Relaxed structures: Fm-3m ScSe(100) on R-3m Sb(0001)

8 cells of ScSe(100) on 7 of Sb(0001), with [01-1] along [10-10]; the film is strained by −1.8% and −2.8% in the plane and +0.8% along its normal. The learned potential PET-MAD placed the film on the substrate, for up to three pairs of terminations. DFT then relaxed up to 6 Å on each side of the interface, with the rest of the substrate held and the rest of the film rigid, and the same atoms of each slab alone.

The interface (56 Sb, 40 Sc and 40 Se atoms), relaxed in r2SCAN+rVV10:
136
Lattice="0 7.4992 0 -15.1538 -3.7496 0 0 0 40.32" pbc="T T F"
Sb -12.988 0.005 6.738
Sb -8.659 0.005 6.738
Sb -4.329 0.005 6.738
Sb 0.001 0.005 6.738
Sb -10.823 3.755 6.738
Sb -6.494 3.755 6.738
Sb -2.164 3.755 6.738
Sb -12.986 -2.495 8.239
Sb -15.151 1.255 8.239
Sb -10.821 1.255 8.239
Sb -6.492 1.255 8.239
Sb -2.162 1.255 8.239
Sb -8.657 5.004 8.239
Sb -4.327 5.004 8.239
Sb -15.149 -1.246 10.559
Sb -10.819 -1.246 10.559
Sb -6.49 -1.246 10.559
Sb -12.984 2.503 10.559
Sb -8.654 2.503 10.559
Sb -4.325 2.503 10.559
Sb -2.16 6.253 10.559
Sb -12.989 0 12.048
Sb -8.659 0 12.048
Sb -4.33 0 12.048
Sb 0 0 12.048
Sb -10.824 3.75 12.048
Sb -6.495 3.75 12.048
Sb -2.165 3.75 12.048
Sb -12.989 -2.5 14.31
Sb -10.824 1.25 14.31
Sb -6.495 1.25 14.31
Sb -2.165 1.25 14.31
Sb -8.659 4.999 14.31
Sb -4.33 4.999 14.31
Sb 0 4.999 14.31
Sb -10.809 -1.261 15.801
Sb -6.484 -1.257 15.799
Sb -13.001 2.492 15.801
Sb -8.679 2.489 15.806
Sb -2.166 6.239 15.802
Sb -4.319 2.514 15.854
Sb -0.011 2.514 15.851
Sb -12.907 -0.041 18.036
Sb -8.605 -0.017 18.024
Sb -4.332 -0.028 18.023
Sb -10.885 3.73 18.019
Sb -6.586 3.708 18.029
Sb -0.005 7.47 18.024
Sb -2.173 3.723 18.197
Sb -13.081 -2.531 19.526
Sb -6.412 1.219 19.525
Sb -2.172 1.176 19.548
Sb -10.671 1.251 19.522
Sb -8.823 4.999 19.521
Sb -14.941 1.267 19.566
Sb -4.553 5.012 19.563
Se -11.663 -0.616 22.412
Se -7.847 -0.601 22.417
Se -4.048 -0.593 22.447
Se -11.65 3.148 22.419
Se -7.835 3.134 22.413
Se -4.045 3.121 22.429
Se -0.298 3.119 22.43
Se -0.299 6.907 22.446
Sc -13.531 -2.491 22.583
Sc -13.597 1.273 22.567
Sc -9.791 1.265 22.558
Sc -5.967 1.261 22.585
Sc -2.174 1.257 22.614
Sc -9.707 5.013 22.558
Sc -5.903 5.02 22.573
Sc -2.171 5.015 22.708
Sc -11.64 -0.612 25.151
Sc -7.856 -0.604 25.153
Sc -4.063 -0.599 25.176
Se -13.537 1.268 25.243
Se -9.751 1.267 25.243
Sc -11.639 3.146 25.154
Sc -7.857 3.137 25.151
Sc -4.065 3.134 25.171
Sc -0.279 3.133 25.172
Se -9.746 5.018 25.243
Se -5.96 5.018 25.245
Sc -0.279 6.9 25.175
Se -13.535 -2.482 25.261
Se -5.962 1.268 25.262
Se -2.172 1.269 25.282
Se -2.171 5.018 25.302
Sc -13.537 -2.477 27.966
Se -11.643 -0.602 27.966
Se -7.855 -0.602 27.966
Se -4.066 -0.602 27.966
Sc -13.537 1.273 27.966
Sc -9.749 1.273 27.966
Sc -5.96 1.273 27.966
Sc -2.172 1.273 27.966
Se -11.643 3.148 27.966
Se -7.855 3.148 27.966
Se -4.066 3.148 27.966
Se -0.278 3.148 27.966
Sc -9.749 5.022 27.966
Sc -5.96 5.022 27.966
Sc -2.172 5.022 27.966
Se -0.278 6.897 27.966
Se -13.54 -2.487 30.621
Se -13.54 1.263 30.621
Se -9.752 1.263 30.621
Se -5.964 1.263 30.621
Se -2.175 1.263 30.621
Se -9.752 5.012 30.621
Se -5.964 5.012 30.621
Se -2.175 5.012 30.621
Sc -11.645 -0.613 30.812
Sc -7.856 -0.613 30.812
Sc -4.068 -0.613 30.812
Sc -11.645 3.137 30.812
Sc -7.856 3.137 30.812
Sc -4.068 3.137 30.812
Sc -0.279 3.137 30.812
Sc -0.279 6.886 30.812
Sc -13.54 -2.487 33.198
Sc -13.54 1.263 33.198
Sc -9.752 1.263 33.198
Sc -5.963 1.263 33.198
Sc -2.175 1.263 33.198
Sc -9.752 5.012 33.198
Sc -5.963 5.012 33.198
Sc -2.175 5.012 33.198
Se -11.646 -0.612 33.615
Se -7.858 -0.612 33.615
Se -4.07 -0.612 33.615
Se -11.646 3.137 33.615
Se -7.858 3.137 33.615
Se -4.07 3.137 33.615
Se -0.281 3.137 33.615
Se -0.281 6.887 33.615

The strained slab of Fm-3m ScSe(100) alone (40 Sc and 40 Se atoms), relaxed in r2SCAN+rVV10:
80
Lattice="0 7.4992 0 -15.1538 -3.7496 0 0 0 25.6" pbc="T T F"
Se -11.638 -0.594 6.872
Se -7.849 -0.594 6.872
Se -4.061 -0.594 6.872
Se -11.638 3.155 6.872
Se -7.849 3.155 6.872
Se -4.061 3.155 6.872
Se -0.273 3.155 6.873
Se -0.273 6.905 6.872
Sc -13.532 -2.469 7.495
Sc -13.532 1.281 7.495
Sc -9.744 1.281 7.495
Sc -5.955 1.281 7.495
Sc -2.167 1.281 7.495
Sc -9.744 5.03 7.495
Sc -5.955 5.03 7.495
Sc -2.167 5.03 7.495
Sc -11.638 -0.594 9.637
Sc -7.85 -0.594 9.638
Sc -4.061 -0.594 9.637
Sc -11.638 3.156 9.637
Sc -7.85 3.156 9.638
Sc -4.061 3.156 9.637
Sc -0.273 3.156 9.638
Sc -0.273 6.905 9.638
Se -13.532 -2.469 10.133
Se -13.532 1.281 10.133
Se -9.744 1.281 10.133
Se -5.955 1.281 10.133
Se -2.167 1.281 10.133
Se -9.744 5.031 10.133
Se -5.955 5.031 10.133
Se -2.167 5.031 10.133
Sc -13.533 -2.465 12.806
Se -11.639 -0.591 12.806
Se -7.85 -0.591 12.806
Se -4.062 -0.591 12.806
Sc -13.533 1.284 12.806
Sc -9.745 1.284 12.806
Sc -5.956 1.284 12.806
Sc -2.168 1.284 12.806
Se -11.639 3.159 12.806
Se -7.85 3.159 12.806
Se -4.062 3.159 12.806
Se -0.274 3.159 12.806
Sc -9.745 5.034 12.806
Sc -5.956 5.034 12.806
Sc -2.168 5.034 12.806
Se -0.274 6.909 12.806
Se -13.536 -2.476 15.46
Se -13.536 1.274 15.46
Se -9.748 1.274 15.46
Se -5.959 1.274 15.46
Se -2.171 1.274 15.46
Se -9.748 5.024 15.46
Se -5.959 5.024 15.46
Se -2.171 5.024 15.46
Sc -11.64 -0.601 15.652
Sc -7.852 -0.601 15.652
Sc -4.063 -0.601 15.652
Sc -11.64 3.148 15.652
Sc -7.852 3.148 15.652
Sc -4.063 3.148 15.652
Sc -0.275 3.148 15.652
Sc -0.275 6.898 15.652
Sc -13.536 -2.475 18.038
Sc -13.536 1.274 18.038
Sc -9.748 1.274 18.038
Sc -5.959 1.274 18.038
Sc -2.171 1.274 18.038
Sc -9.748 5.024 18.038
Sc -5.959 5.024 18.038
Sc -2.171 5.024 18.038
Se -11.642 -0.601 18.454
Se -7.854 -0.601 18.454
Se -4.065 -0.601 18.454
Se -11.642 3.149 18.454
Se -7.854 3.149 18.454
Se -4.065 3.149 18.454
Se -0.277 3.149 18.454
Se -0.277 6.899 18.454
